Relaxed crystal structures

ZrOs (Pm-3m), relaxed in PBE:
{"group": "Pm-3m", "cell": {"a": 3.282}, "sites": [["Zr", "1a", 0, 0, 0], ["Os", "1b", 0.5, 0.5, 0.5]]}

ZrNH (Cmce), relaxed in r2SCAN:
{"group": "Cmce", "cell": {"a": 10.428, "b": 5.518, "c": 5.511}, "sites": [["Zr", "8d", 0.165, 0, 0], ["N", "8e", 0.25, 0.2409, 0.25], ["H", "8f", 0, 0.1412, 0.8555]]}

ZrNH (R-3m), relaxed in r2SCAN:
{"group": "R-3m", "cell": {"a": 3.596, "c": 17.544}, "sites": [["Zr", "6c", 0, 0, 0.2421], ["N", "6c", 0, 0, 0.1152], ["H", "6c", 0, 0, 0.3651]]}
